Relaxed structures from a DFT study of atomic H adsorbed on Ru(10-11)

They can include metastable forms and reference structures, such as a clean host or a free molecule. Learned potentials proposed many of the starting structures, and made any amorphous part.

A slab (HRu56), relaxed in rev-vdW-DF2 with the first 28 atoms held:
57
Lattice="9.7555 0 0 -4.8777 9.4871 0 0 0 20" pbc="T T F"
Ru 3.493 0 6
Ru 8.371 1.355 6
Ru 3.493 2.711 6
Ru -1.385 4.066 6
Ru 3.493 5.421 6
Ru -1.385 6.777 6
Ru 3.493 8.132 6
Ru 0.866 0 6.343
Ru 5.743 1.355 6.343
Ru 0.866 2.711 6.343
Ru 5.744 4.066 6.343
Ru 0.866 5.421 6.343
Ru 5.744 6.777 6.343
Ru 0.866 8.132 6.343
Ru 7.241 0 8.058
Ru 2.363 1.355 8.058
Ru 7.241 2.711 8.058
Ru 2.363 4.066 8.058
Ru -2.515 5.421 8.058
Ru 2.363 6.777 8.058
Ru -2.515 8.132 8.058
Ru 4.614 0 8.401
Ru -0.264 1.355 8.401
Ru 4.614 2.711 8.401
Ru -0.264 4.066 8.401
Ru 4.614 5.421 8.401
Ru -0.264 6.777 8.401
Ru 4.614 8.132 8.401
Ru 1.225 0.009 10.147
Ru 6.103 6.785 10.148
Ru 6.1 1.365 10.156
Ru 1.224 2.719 10.154
Ru 6.102 4.075 10.154
Ru 1.223 5.429 10.156
Ru 1.226 8.14 10.156
Ru 8.353 0.007 10.486
Ru 3.476 1.358 10.494
Ru 8.351 2.719 10.487
Ru 3.475 4.07 10.488
Ru -1.403 5.428 10.492
Ru 3.476 6.781 10.486
Ru -1.403 8.138 10.461
Ru 0.136 1.361 12.146
Ru 5.008 2.722 12.147
Ru 0.13 4.071 12.146
Ru 5.017 5.434 12.147
Ru 5.006 8.14 12.146
Ru 5.023 0.004 12.159
Ru 0.145 6.785 12.158
Ru 2.328 0.015 12.444
Ru 7.223 1.365 12.431
Ru 2.34 2.721 12.43
Ru 7.219 4.07 12.431
Ru 2.345 5.426 12.431
Ru -2.546 6.779 12.444
Ru 2.36 8.139 12.433
H -1.142 8.153 12.975

A slab (HRu56), relaxed in rev-vdW-DF2 with the first 28 atoms held:
57
Lattice="9.7555 0 0 -4.8777 9.4871 0 0 0 20" pbc="T T F"
Ru 3.493 0 6
Ru 8.371 1.355 6
Ru 3.493 2.711 6
Ru -1.385 4.066 6
Ru 3.493 5.421 6
Ru -1.385 6.777 6
Ru 3.493 8.132 6
Ru 0.866 0 6.343
Ru 5.743 1.355 6.343
Ru 0.866 2.711 6.343
Ru 5.744 4.066 6.343
Ru 0.866 5.421 6.343
Ru 5.744 6.777 6.343
Ru 0.866 8.132 6.343
Ru 7.241 0 8.058
Ru 2.363 1.355 8.058
Ru 7.241 2.711 8.058
Ru 2.363 4.066 8.058
Ru -2.515 5.421 8.058
Ru 2.363 6.777 8.058
Ru -2.515 8.132 8.058
Ru 4.614 0 8.401
Ru -0.264 1.355 8.401
Ru 4.614 2.711 8.401
Ru -0.264 4.066 8.401
Ru 4.614 5.421 8.401
Ru -0.264 6.777 8.401
Ru 4.614 8.132 8.401
Ru 1.225 0.006 10.155
Ru 6.101 1.364 10.152
Ru 1.224 2.719 10.152
Ru 6.103 4.077 10.154
Ru 1.222 5.426 10.163
Ru 6.103 6.785 10.151
Ru 1.223 8.144 10.163
Ru 8.355 0.003 10.486
Ru 3.474 1.363 10.485
Ru 8.353 2.715 10.485
Ru 3.477 4.074 10.484
Ru -1.399 5.424 10.485
Ru 3.473 6.782 10.495
Ru -1.398 8.14 10.483
Ru 5.005 0.022 12.143
Ru 0.137 1.359 12.145
Ru 5.014 2.722 12.145
Ru 0.129 4.058 12.146
Ru 5.013 5.424 12.144
Ru 5.014 8.139 12.143
Ru 0.111 6.787 12.158
Ru 2.345 0.004 12.432
Ru 7.222 1.368 12.425
Ru 2.344 2.714 12.425
Ru 7.224 4.077 12.431
Ru 2.357 5.394 12.445
Ru -2.542 6.783 12.425
Ru 2.357 8.175 12.445
H 1.47 6.779 13.428

A slab (HRu56), relaxed in rev-vdW-DF2 with the first 28 atoms held:
57
Lattice="9.7555 0 0 -4.8777 9.4871 0 0 0 20" pbc="T T F"
Ru 3.493 0 6
Ru 8.371 1.355 6
Ru 3.493 2.711 6
Ru -1.385 4.066 6
Ru 3.493 5.421 6
Ru -1.385 6.777 6
Ru 3.493 8.132 6
Ru 0.866 0 6.343
Ru 5.743 1.355 6.343
Ru 0.866 2.711 6.343
Ru 5.744 4.066 6.343
Ru 0.866 5.421 6.343
Ru 5.744 6.777 6.343
Ru 0.866 8.132 6.343
Ru 7.241 0 8.058
Ru 2.363 1.355 8.058
Ru 7.241 2.711 8.058
Ru 2.363 4.066 8.058
Ru -2.515 5.421 8.058
Ru 2.363 6.777 8.058
Ru -2.515 8.132 8.058
Ru 4.614 0 8.401
Ru -0.264 1.355 8.401
Ru 4.614 2.711 8.401
Ru -0.264 4.066 8.401
Ru 4.614 5.421 8.401
Ru -0.264 6.777 8.401
Ru 4.614 8.132 8.401
Ru 1.22 2.724 10.15
Ru 6.1 6.781 10.148
Ru 1.228 0.008 10.164
Ru 6.106 1.363 10.152
Ru 6.097 4.073 10.153
Ru 1.219 5.431 10.154
Ru 1.229 8.141 10.152
Ru 8.362 0.006 10.486
Ru 3.478 1.361 10.483
Ru 8.356 2.716 10.486
Ru 3.473 4.07 10.491
Ru -1.406 5.429 10.491
Ru 3.48 6.781 10.489
Ru -1.399 8.137 10.482
Ru 5.005 0.006 12.136
Ru 5.007 2.712 12.146
Ru 0.133 4.077 12.146
Ru 5.012 5.426 12.147
Ru 0.131 6.786 12.147
Ru 0.124 1.373 12.159
Ru 5.002 8.13 12.161
Ru 7.211 1.358 12.431
Ru 2.35 2.742 12.425
Ru 7.218 4.067 12.429
Ru 2.342 5.433 12.43
Ru -2.526 6.762 12.424
Ru 2.333 8.144 12.431
Ru 2.376 0.008 12.451
H 0.692 0.005 13.36

A slab (HRu56), relaxed in rev-vdW-DF2 with the first 28 atoms held:
57
Lattice="9.7555 0 0 -4.8777 9.4871 0 0 0 20" pbc="T T F"
Ru 3.493 0 6
Ru 8.371 1.355 6
Ru 3.493 2.711 6
Ru -1.385 4.066 6
Ru 3.493 5.421 6
Ru -1.385 6.777 6
Ru 3.493 8.132 6
Ru 0.866 0 6.343
Ru 5.743 1.355 6.343
Ru 0.866 2.711 6.343
Ru 5.744 4.066 6.343
Ru 0.866 5.421 6.343
Ru 5.744 6.777 6.343
Ru 0.866 8.132 6.343
Ru 7.241 0 8.058
Ru 2.363 1.355 8.058
Ru 7.241 2.711 8.058
Ru 2.363 4.066 8.058
Ru -2.515 5.421 8.058
Ru 2.363 6.777 8.058
Ru -2.515 8.132 8.058
Ru 4.614 0 8.401
Ru -0.264 1.355 8.401
Ru 4.614 2.711 8.401
Ru -0.264 4.066 8.401
Ru 4.614 5.421 8.401
Ru -0.264 6.777 8.401
Ru 4.614 8.132 8.401
Ru 1.219 8.141 10.127
Ru 1.229 0.009 10.15
Ru 6.108 1.358 10.152
Ru 1.219 2.716 10.156
Ru 6.097 4.078 10.157
Ru 1.229 5.435 10.151
Ru 6.107 6.784 10.151
Ru 3.475 1.364 10.484
Ru 8.351 2.717 10.488
Ru 3.473 4.07 10.485
Ru -1.4 5.426 10.486
Ru 3.477 6.792 10.494
Ru -1.402 8.137 10.484
Ru 3.479 9.482 10.496
Ru 5.015 0.01 12.146
Ru 0.135 1.371 12.145
Ru 5.015 2.713 12.144
Ru 0.136 4.08 12.144
Ru 5.013 5.417 12.143
Ru 0.138 6.784 12.147
Ru 5.027 8.136 12.185
Ru 2.35 0.013 12.425
Ru 7.216 1.373 12.433
Ru 2.345 2.718 12.427
Ru 7.222 4.074 12.429
Ru 2.34 5.416 12.432
Ru -2.524 6.775 12.425
Ru 2.312 8.143 12.472
H 3.798 8.084 13.484

A slab (HRu56), relaxed in rev-vdW-DF2 with the first 28 atoms held:
57
Lattice="9.7555 0 0 -4.8777 9.4871 0 0 0 20" pbc="T T F"
Ru 3.493 0 6
Ru 8.371 1.355 6
Ru 3.493 2.711 6
Ru -1.385 4.066 6
Ru 3.493 5.421 6
Ru -1.385 6.777 6
Ru 3.493 8.132 6
Ru 0.866 0 6.343
Ru 5.743 1.355 6.343
Ru 0.866 2.711 6.343
Ru 5.744 4.066 6.343
Ru 0.866 5.421 6.343
Ru 5.744 6.777 6.343
Ru 0.866 8.132 6.343
Ru 7.241 0 8.058
Ru 2.363 1.355 8.058
Ru 7.241 2.711 8.058
Ru 2.363 4.066 8.058
Ru -2.515 5.421 8.058
Ru 2.363 6.777 8.058
Ru -2.515 8.132 8.058
Ru 4.614 0 8.401
Ru -0.264 1.355 8.401
Ru 4.614 2.711 8.401
Ru -0.264 4.066 8.401
Ru 4.614 5.421 8.401
Ru -0.264 6.777 8.401
Ru 4.614 8.132 8.401
Ru 6.103 1.364 10.147
Ru 1.226 8.141 10.148
Ru 1.227 0.008 10.156
Ru 1.222 2.72 10.156
Ru 6.102 4.074 10.154
Ru 1.224 5.43 10.154
Ru 6.101 6.784 10.155
Ru 8.353 0.006 10.461
Ru 3.475 1.362 10.486
Ru 8.354 2.714 10.493
Ru 3.473 4.074 10.486
Ru -1.403 5.426 10.487
Ru 3.475 6.783 10.492
Ru -1.401 8.136 10.486
Ru 5.007 0.008 12.145
Ru 5.014 2.716 12.146
Ru 0.13 4.078 12.146
Ru 5.008 5.426 12.145
Ru 0.139 6.79 12.146
Ru 0.146 1.359 12.157
Ru 5.024 8.141 12.156
Ru 2.361 0.007 12.434
Ru 7.208 1.371 12.443
Ru 2.345 2.721 12.429
Ru 7.218 4.076 12.43
Ru 2.341 5.425 12.43
Ru -2.531 6.781 12.429
Ru 2.333 8.133 12.443
H 8.602 0.015 12.977
